Relaxed structures from a DFT study of Te on As's site at the Ga core of the 90° Shockley partial in GaAs (F-43m)

They can include metastable forms and reference structures, such as a clean host or a free molecule. Learned potentials proposed many of the starting structures, and made any amorphous part.

The defect in the dipole's cell (As287Ga288Te, charge +1), relaxed in r2SCAN:
576
Lattice="19.6274 -19.6999 0.0151 21.968 19.6999 -0.0305 0 0 16.0337" pbc="T T T"
As 20.426 -16.824 0.011
Ga 22.717 -15.994 0.011
As 15.68 -13.534 0.011
As 22.621 -13.537 0.007
Ga 18.002 -12.713 0.012
As 10.978 -10.26 0.024
As 17.972 -10.251 0.009
Ga 13.319 -9.448 0.008
Ga 20.293 -9.435 0.006
As 13.37 -6.97 0.003
As 20.33 -6.975 0.007
As 27.202 -6.991 -0.001
Ga 22.649 -6.151 0.003
Ga 29.506 -6.203 0.018
Ga 8.585 -6.13 0.034
As 8.442 -3.671 0.034
As 15.876 -3.69 0.029
As 22.773 -3.691 0.001
As 29.563 -3.746 0.012
Ga 3.797 -2.86 0.016
Ga 18.236 -2.86 0.012
Ga 25.092 -2.862 -0.007
As 18.549 -0.416 0.001
Ga 1.095 0.418 0.022
As 35.443 2.825 0.004
As 21.149 2.876 -0.005
Ga 23.479 3.711 -0.007
Ga 37.755 3.708 -0.012
Ga 16.647 3.756 0
As 30.601 6.102 0.031
As 16.713 6.189 0.005
As 23.584 6.165 -0.003
Ga 32.938 6.949 0.001
Ga 19.007 6.993 -0.002
Ga 25.913 6.976 0.002
As 12.133 9.409 -0.014
As 19.023 9.438 0.002
As 25.944 9.437 -0.001
Ga 14.429 10.203 0.025
Ga 21.319 10.265 -0.006
Ga 28.268 10.257 0.013
As 21.278 12.72 -0.01
As 28.237 12.723 -0.005
Ga 16.686 13.461 -0.01
Ga 23.579 13.545 -0.012
As 23.465 15.999 -0.022
Ga 18.844 16.798 -0.02
Ga 10.686 -2.701 0.093
As 3.437 -0.412 0.081
Ga 7.885 0.42 0.071
Ga 30.587 3.616 0.086
As 14.403 12.641 0.068
Ga 31.872 -3.019 0.215
Ga 13.889 0.632 0.287
As 32.429 -0.629 0.725
Ga 11.645 0.63 1.321
As 34.722 -0.619 1.742
As 12.24 -3.568 1.881
As 28.794 -0.476 1.948
Ga 24.337 0.429 1.932
As 10.972 2.945 1.899
Ga 8.701 7.011 1.944
As 16.979 -16.816 2.012
Ga 19.283 -15.984 2.016
As 19.169 -13.532 2.013
As 26.042 -13.502 1.989
Ga 14.473 -12.754 2.019
Ga 21.475 -12.714 2.01
As 14.472 -10.272 2.018
As 21.44 -10.259 2.007
As 28.305 -10.258 1.987
Ga 30.615 -9.511 2
Ga 9.813 -9.399 2.033
Ga 16.805 -9.437 2.015
Ga 23.743 -9.433 2.006
As 30.605 -7.083 2.007
As 16.846 -6.966 2.022
As 23.772 -6.981 2.005
As 9.82 -6.903 2.025
Ga 19.187 -6.153 2.012
Ga 26.077 -6.175 2
Ga 12.161 -6.058 1.952
As 4.999 -3.671 2.034
As 19.328 -3.692 2.027
As 26.171 -3.718 1.998
Ga 35.104 -3.038 2.008
Ga 21.663 -2.854 2.005
Ga 28.474 -2.934 2.013
Ga 14.695 -2.784 1.986
As 21.983 -0.407 1.985
Ga 17.517 0.421 2.032
Ga 39.266 0.431 1.972
As 4.231 2.876 2.001
As 17.722 2.875 2.004
As 24.642 2.875 1.987
Ga 34.154 3.57 2.009
Ga 20.026 3.703 2.003
Ga 27.013 3.671 1.997
Ga 6.484 3.76 1.965
Ga 13.216 3.829 1.969
As 27.089 6.14 2
As 34.101 6.071 1.996
As 13.272 6.244 2.001
As 20.13 6.156 2.002
Ga 29.435 6.941 2.041
Ga 15.577 6.987 2.01
Ga 22.437 6.989 2.002
As 15.581 9.421 2.025
As 22.47 9.446 2.001
As 29.459 9.43 2.015
Ga 17.871 10.24 2.008
Ga 24.783 10.271 2.002
As 17.83 12.687 2.006
As 24.755 12.732 1.996
Ga 20.113 13.523 1.996
Ga 27.07 13.569 2.005
As 19.999 15.976 1.983
Ga 22.276 16.818 1.981
As 21.951 19.274 1.986
Ga 32.89 -6.306 2.115
Ga 7.304 -2.785 2.087
As 15.222 -0.384 2.064
Ga 4.632 0.429 2.07
As 31.709 2.771 2.138
As 32.854 -3.875 2.239
As 7.015 -0.332 2.21
Ga 31.036 0.395 2.455
As 11.757 -0.356 3.64
Ga 11.18 -2.74 3.934
As 38.07 -0.431 3.914
Ga 27.651 0.406 3.903
Ga 35.688 0.413 3.879
Ga 9.854 3.808 3.928
As 9.845 6.237 3.941
As 20.435 -16.822 4.019
Ga 22.726 -15.992 4.023
As 15.677 -13.546 4.018
As 22.616 -13.543 4.015
Ga 17.999 -12.719 4.015
Ga 24.907 -12.72 4.008
As 10.981 -10.263 4.028
As 17.973 -10.259 4.014
As 24.865 -10.275 4.008
Ga 27.16 -9.479 3.997
Ga 13.303 -9.39 4.006
Ga 20.293 -9.441 4.012
As 20.331 -6.984 4.011
As 27.159 -7.046 4.004
As 13.324 -6.898 3.984
Ga 29.468 -6.336 4.011
Ga 22.646 -6.154 4.007
Ga 15.682 -6.107 4.019
Ga 8.662 -5.997 4.034
As 29.463 -3.921 4
As 36.233 -3.77 4.031
As 22.771 -3.699 4.006
As 15.782 -3.64 4.029
As 8.689 -3.489 4.034
Ga 3.765 -2.874 4.026
Ga 25.084 -2.875 3.999
Ga 18.17 -2.842 4.017
As 3.433 -0.42 4.021
As 25.353 -0.422 3.973
Ga 1.116 0.423 3.997
Ga 20.883 0.425 4.022
As 28.152 2.829 4.024
As 14.287 2.875 3.956
As 21.16 2.875 4.002
As 35.414 2.856 3.997
As 7.571 3.002 3.99
Ga 16.584 3.687 4.002
Ga 23.492 3.706 3.995
Ga 37.752 3.696 3.979
As 16.683 6.14 4.011
As 23.598 6.166 4
Ga 32.94 6.941 4.009
Ga 12.136 7.019 4.003
Ga 18.982 6.962 4.006
Ga 25.927 6.989 4.002
As 12.128 9.444 4.009
As 19.01 9.413 4.007
As 25.968 9.459 4.001
Ga 14.438 10.193 4.038
Ga 21.306 10.25 4.005
Ga 28.297 10.301 4.011
As 21.267 12.705 4
As 28.3 12.787 4.001
Ga 16.686 13.48 4.019
Ga 23.566 13.532 3.998
As 23.442 15.986 3.99
Ga 18.846 16.817 3.98
As 18.533 -0.402 4.075
Ga 14.057 0.405 4.051
Ga 30.571 3.611 4.133
As 30.596 6.098 4.073
As 14.421 12.621 4.078
Ga 31.671 -3.046 4.243
Ga 8.063 0.614 4.291
As 31.156 -0.641 4.771
Ga 10.302 0.608 5.326
As 28.854 -0.624 5.762
As 34.775 -0.482 5.927
Ga 39.244 0.418 5.929
As 10.94 2.927 5.906
As 16.957 -16.826 6.017
Ga 19.268 -15.996 6.021
As 19.16 -13.54 6.022
As 26.042 -13.502 6.025
Ga 14.508 -12.703 6.019
Ga 21.468 -12.723 6.02
As 21.432 -10.268 6.018
As 28.307 -10.258 6.001
As 14.485 -10.234 6.005
Ga 30.609 -9.484 6.029
Ga 9.814 -9.394 6.03
Ga 16.817 -9.423 6.014
Ga 23.734 -9.445 6.01
As 30.603 -7.055 6.038
As 16.855 -6.962 6.008
As 23.758 -6.995 6.013
As 9.825 -6.901 6.028
Ga 19.191 -6.15 6.012
Ga 26.063 -6.205 6.01
Ga 12.17 -6.052 6.007
As 26.134 -3.759 6.01
As 4.989 -3.697 6.015
As 19.323 -3.695 6.007
As 12.232 -3.565 6.004
Ga 28.431 -3.029 5.985
Ga 21.661 -2.861 6.008
Ga 35.077 -2.946 6.018
Ga 7.292 -2.805 6.014
As 21.996 -0.415 6.016
Ga 24.314 0.44 5.997
As 4.23 2.88 6.014
As 17.701 2.868 6.01
As 24.624 2.885 6.008
Ga 13.231 3.718 5.968
Ga 20.018 3.69 6.003
Ga 26.979 3.7 6.001
Ga 34.234 3.689 6.038
Ga 6.494 3.759 6.018
As 20.125 6.148 6.008
As 13.257 6.165 5.99
As 27.078 6.161 6.013
As 34.154 6.152 6.011
Ga 8.706 7.005 5.962
Ga 15.555 6.959 6.016
Ga 22.436 6.977 6.004
Ga 29.42 6.972 6.049
As 15.574 9.4 6.038
As 22.468 9.435 6.006
As 29.455 9.45 6.022
Ga 17.867 10.22 6.011
Ga 24.781 10.257 6.005
As 17.837 12.665 6.01
As 24.746 12.716 5.999
Ga 20.112 13.528 6.002
Ga 27.058 13.549 5.997
As 19.997 15.986 5.99
Ga 22.276 16.827 5.991
As 21.967 19.286 5.966
Ga 32.898 -6.293 6.092
Ga 14.645 -2.773 6.054
As 6.742 -0.396 6.095
Ga 4.461 0.418 6.056
Ga 17.334 0.426 6.069
As 32.866 -3.86 6.173
As 14.939 -0.326 6.195
As 31.908 2.824 6.152
Ga 32.55 0.441 6.461
As 10.193 -0.381 7.634
Ga 10.803 -2.767 7.887
As 25.514 -0.42 7.937
Ga 27.906 0.418 7.896
Ga 35.927 0.389 7.882
Ga 9.868 3.78 7.921
As 20.427 -16.824 8.027
Ga 22.718 -15.994 8.027
As 15.68 -13.534 8.025
As 22.622 -13.538 8.024
Ga 18.001 -12.71 8.027
Ga 24.904 -12.679 8.017
As 10.98 -10.253 8.036
As 17.971 -10.249 8.022
As 24.878 -10.236 8.016
Ga 13.313 -9.419 8.013
Ga 20.292 -9.434 8.021
Ga 27.183 -9.439 8.006
As 20.328 -6.975 8.02
As 27.202 -6.992 8.016
As 13.356 -6.943 7.988
Ga 22.647 -6.152 8.018
Ga 29.506 -6.203 8.035
Ga 8.586 -6.113 8.027
Ga 15.705 -6.138 8.015
As 36.224 -3.797 8.005
As 8.495 -3.657 8.029
As 15.838 -3.682 8.008
As 22.775 -3.692 8.013
As 29.564 -3.746 8.029
Ga 3.795 -2.862 8.028
Ga 18.201 -2.862 8.014
Ga 25.093 -2.862 8.008
As 18.543 -0.42 8.014
As 38.222 -0.438 7.966
Ga 1.097 0.418 8.039
Ga 20.865 0.426 7.999
As 35.444 2.825 8.02
As 7.627 2.885 7.998
As 21.146 2.874 8.012
As 28.188 2.858 7.982
As 14.364 3.007 8.004
Ga 23.477 3.71 8.01
Ga 37.755 3.708 8.004
Ga 16.646 3.755 8.013
As 30.602 6.106 8.047
As 9.839 6.21 7.96
As 16.712 6.188 8.021
As 23.584 6.164 8.014
Ga 12.138 6.981 7.991
Ga 19.006 6.993 8.014
Ga 25.912 6.977 8.018
Ga 32.938 6.956 8.016
As 12.133 9.41 8.003
As 19.023 9.438 8.019
As 25.946 9.438 8.015
Ga 14.429 10.203 8.042
Ga 21.319 10.265 8.01
Ga 28.269 10.261 8.026
As 21.277 12.719 8.007
As 28.241 12.726 8.009
Ga 16.685 13.462 8.007
Ga 23.578 13.544 8.004
As 23.463 15.999 7.994
Ga 18.843 16.798 7.997
As 3.438 -0.413 8.094
Ga 7.901 0.407 8.072
Ga 30.588 3.619 8.102
As 14.403 12.642 8.085
Ga 31.873 -3.019 8.232
Ga 13.893 0.628 8.276
As 32.429 -0.629 8.741
Ga 11.645 0.634 9.295
As 12.248 -3.572 9.83
As 34.722 -0.618 9.758
Ga 12.165 -6.057 9.949
Ga 24.338 0.429 9.947
As 10.969 2.944 9.906
As 16.979 -16.816 10.028
Ga 19.284 -15.984 10.032
As 19.169 -13.532 10.028
As 26.044 -13.505 10.005
Ga 14.473 -12.754 10.03
Ga 21.475 -12.714 10.026
As 14.472 -10.272 10.017
As 21.44 -10.259 10.023
As 28.305 -10.259 10.006
Ga 30.615 -9.511 10.017
Ga 9.814 -9.398 10.043
Ga 16.806 -9.437 10.029
Ga 23.742 -9.433 10.023
As 30.605 -7.084 10.024
As 16.846 -6.966 10.031
As 23.772 -6.981 10.021
As 9.823 -6.902 10.025
Ga 19.187 -6.153 10.027
Ga 26.077 -6.175 10.017
As 5.006 -3.67 10.04
As 19.329 -3.693 10.02
As 26.171 -3.718 10.014
Ga 35.104 -3.038 10.025
Ga 21.663 -2.854 10.013
Ga 28.474 -2.934 10.029
Ga 14.694 -2.79 9.982
As 28.794 -0.476 9.965
As 21.984 -0.407 9.998
Ga 17.516 0.42 10.043
Ga 39.266 0.431 9.989
As 4.233 2.875 10.016
As 17.721 2.874 10.018
As 24.642 2.875 10.002
Ga 34.154 3.57 10.024
Ga 20.026 3.703 10.019
Ga 27.013 3.671 10.013
Ga 6.487 3.755 9.976
Ga 13.214 3.827 9.98
As 27.089 6.14 10.016
As 34.101 6.071 10.01
As 13.272 6.242 10.017
As 20.13 6.156 10.018
Ga 8.702 7.01 9.961
Ga 15.576 6.987 10.025
Ga 22.437 6.989 10.018
As 15.581 9.42 10.042
As 22.471 9.446 10.017
As 29.46 9.431 10.03
Ga 17.87 10.24 10.024
Ga 24.784 10.272 10.017
As 17.83 12.687 10.023
As 24.756 12.732 10.012
Ga 20.113 13.523 10.013
Ga 27.071 13.57 10.015
As 20 15.976 10.001
Ga 22.277 16.818 9.997
As 21.952 19.274 10.003
Ga 32.89 -6.306 10.132
Ga 7.315 -2.784 10.059
As 15.22 -0.389 10.065
Ga 4.636 0.429 10.081
Ga 29.436 6.942 10.057
As 7.021 -0.334 10.215
As 31.709 2.771 10.154
As 32.853 -3.875 10.256
Ga 31.036 0.395 10.471
As 11.748 -0.322 11.636
Ga 11.068 -2.673 11.757
As 38.071 -0.431 11.931
Ga 27.651 0.405 11.919
Ga 35.688 0.413 11.896
Ga 9.855 3.802 11.941
As 20.435 -16.822 12.035
Ga 22.726 -15.992 12.038
As 15.676 -13.546 12.031
As 22.616 -13.543 12.031
Ga 18 -12.721 12.031
Ga 24.907 -12.721 12.024
As 10.98 -10.27 12.04
As 17.974 -10.261 12.028
As 24.865 -10.275 12.024
Ga 27.16 -9.48 12.014
Ga 13.31 -9.419 12.012
Ga 20.294 -9.442 12.027
As 20.333 -6.984 12.025
As 27.159 -7.046 12.021
As 13.34 -6.926 11.972
Ga 29.468 -6.337 12.028
Ga 22.647 -6.153 12.022
Ga 15.7 -6.122 12.041
Ga 8.665 -6.01 12.027
As 29.461 -3.921 12.017
As 36.233 -3.77 12.048
As 15.827 -3.651 12.009
As 22.769 -3.698 12.018
As 8.658 -3.494 12.034
Ga 3.772 -2.872 12.034
Ga 25.083 -2.875 12.014
Ga 18.209 -2.842 12.02
As 3.436 -0.419 12.035
As 25.353 -0.422 11.989
Ga 1.118 0.423 12.012
Ga 14.069 0.402 12.048
Ga 20.89 0.427 12.036
As 28.151 2.828 12.041
As 14.284 2.874 11.97
As 21.163 2.877 12.018
As 35.414 2.856 12.012
As 7.57 3.001 12.006
Ga 16.583 3.688 12.015
Ga 23.494 3.707 12.011
Ga 37.752 3.696 11.995
As 16.682 6.141 12.027
As 9.846 6.232 11.958
As 23.598 6.167 12.016
Ga 32.94 6.935 12.024
Ga 12.136 7.016 12.019
Ga 18.982 6.963 12.021
Ga 25.928 6.988 12.017
As 12.128 9.442 12.026
As 19.011 9.414 12.023
As 25.968 9.459 12.017
Ga 21.307 10.251 12.021
Ga 28.297 10.299 12.024
As 21.269 12.706 12.017
As 28.3 12.786 12.015
Ga 16.686 13.479 12.035
Ga 23.568 13.533 12.013
As 23.448 15.987 12.004
Ga 18.846 16.817 11.997
As 18.54 -0.398 12.086
Ga 30.571 3.608 12.149
As 30.595 6.095 12.089
Ga 14.438 10.192 12.054
As 14.421 12.62 12.095
Ga 31.67 -3.047 12.26
Ga 8.049 0.612 12.303
As 31.155 -0.642 12.788
Ga 10.287 0.611 13.334
As 28.854 -0.624 13.778
As 34.775 -0.482 13.944
Ga 39.244 0.419 13.945
As 10.937 2.922 13.926
As 16.956 -16.825 14.033
Ga 19.268 -15.997 14.037
As 19.159 -13.541 14.039
As 26.042 -13.502 14.041
Ga 14.509 -12.711 14.036
Ga 21.468 -12.723 14.037
As 21.432 -10.267 14.035
As 28.308 -10.261 14.018
As 14.487 -10.242 14.023
Ga 30.609 -9.486 14.046
Ga 9.804 -9.427 14.047
Ga 16.821 -9.434 14.032
Ga 23.734 -9.444 14.026
As 16.868 -6.971 14.026
As 23.757 -6.994 14.029
As 9.791 -6.932 14.044
Ga 12.167 -6.27 14.023
Ga 19.204 -6.151 14.029
Ga 26.062 -6.204 14.027
As 26.131 -3.758 14.027
As 4.988 -3.697 14.031
As 19.333 -3.695 14.025
Te 12.24 -3.554 14.027
Ga 28.429 -3.029 14.002
Ga 21.669 -2.86 14.025
Ga 35.077 -2.947 14.035
Ga 7.281 -2.788 14.035
As 21.998 -0.414 14.033
Ga 24.315 0.44 14.014
As 4.228 2.88 14.031
As 17.709 2.886 14.026
As 24.624 2.884 14.024
Ga 13.23 3.713 13.986
Ga 20.028 3.698 14.02
Ga 26.979 3.697 14.018
Ga 6.491 3.759 14.035
As 34.154 6.149 14.028
As 13.256 6.161 14.006
As 20.128 6.154 14.025
As 27.075 6.157 14.03
Ga 8.707 7.001 13.979
Ga 15.554 6.958 14.033
Ga 22.439 6.98 14.02
As 22.47 9.437 14.023
As 29.445 9.439 14.039
Ga 17.867 10.219 14.028
Ga 24.783 10.259 14.021
As 17.837 12.665 14.027
As 24.748 12.718 14.016
Ga 20.113 13.528 14.019
Ga 27.061 13.549 14.014
As 20 15.986 14.006
Ga 22.28 16.827 14.007
As 21.969 19.286 13.982
As 30.603 -7.056 14.055
Ga 32.898 -6.294 14.109
Ga 14.899 -2.705 14.065
As 6.74 -0.386 14.119
Ga 4.454 0.419 14.074
Ga 17.365 0.449 14.084
Ga 34.234 3.686 14.055
Ga 29.417 6.963 14.066
As 15.573 9.399 14.055
As 32.866 -3.86 14.19
As 14.963 -0.274 14.213
As 31.908 2.822 14.169
Ga 32.55 0.44 14.478
As 10.184 -0.345 15.674
Ga 27.905 0.417 15.914
Ga 35.928 0.389 15.899
Ga 9.869 3.775 15.945
Ga 24.903 -12.678 16.033
As 24.878 -10.236 16.033
Ga 27.182 -9.439 16.021
Ga 15.723 -6.151 16.029
As 36.225 -3.797 16.021
As 25.514 -0.42 15.955
As 38.222 -0.438 15.982
Ga 20.871 0.428 16.018
As 7.622 2.892 16.02
As 28.188 2.856 15.999
As 14.363 3.008 16.023
As 9.84 6.206 15.978
Ga 12.138 6.979 16.008
